Relaxed point defects in Ti6Pd16Al7 (Fm-3m)

Each is one defect in a periodic cell, named by the atoms that it adds and removes. Nearby atoms may have rearranged, and its site needn't be the most stable one. Unless it was free, the lattice is the bulk crystal's, which may come from another functional.

One interstitial C atom (Al14CPd32Ti12), relaxed in LDA with the lattice free:
59
Lattice="-5.9568 0 5.9568 5.9568 0 5.9568 0 11.9245 0" pbc="T T T"
Pd 1.36 4.573 1.431
Pd 1.36 7.374 1.431
Pd 1.872 1.929 1.943
Pd 1.872 10.018 1.943
Ti -0.05 0.011 2.164
Al 2.929 0.011 2.999
Al -0.05 2.969 2.989
Al 2.929 5.974 2.999
Al -0.05 8.979 2.989
Ti -0.05 5.974 3.609
Pd 3.985 1.929 4.056
Pd -1.92 4.094 4.107
Pd 1.821 4.094 4.107
Pd -1.92 7.854 4.107
Pd 1.821 7.854 4.107
Pd 3.985 10.018 4.056
Pd -1.448 1.421 4.58
Pd 1.348 1.421 4.58
Pd 4.498 4.573 4.568
Pd 4.498 7.374 4.568
Pd -1.448 10.526 4.58
Pd 1.348 10.526 4.58
Ti -3.864 0.011 5.978
Al -0.05 0.011 5.978
Ti 3.764 0.011 5.978
C 5.907 0.011 5.978
Ti 5.907 2.164 5.978
Al -3.038 2.969 5.978
Al 2.939 2.969 5.978
Ti -0.05 3.61 5.978
Ti -2.419 5.974 5.978
Ti 2.319 5.974 5.978
Al 5.907 5.974 5.978
Ti -0.05 8.337 5.978
Al -3.038 8.979 5.978
Al 2.939 8.979 5.978
Ti 5.907 9.784 5.978
Pd -1.448 1.421 7.376
Pd 1.348 1.421 7.376
Pd 4.498 4.573 7.387
Pd 4.498 7.374 7.387
Pd -1.448 10.526 7.376
Pd 1.348 10.526 7.376
Pd -1.92 4.094 7.849
Pd 1.821 4.094 7.849
Pd -1.92 7.854 7.849
Pd 1.821 7.854 7.849
Pd 3.985 1.929 7.9
Pd 3.985 10.018 7.9
Ti -0.05 5.974 8.347
Al 2.929 0.011 8.956
Al -0.05 2.969 8.966
Al 2.929 5.974 8.956
Al -0.05 8.979 8.966
Ti -0.05 0.011 9.792
Pd 1.872 1.929 10.012
Pd 1.872 10.018 10.012
Pd 1.36 4.573 10.525
Pd 1.36 7.374 10.525
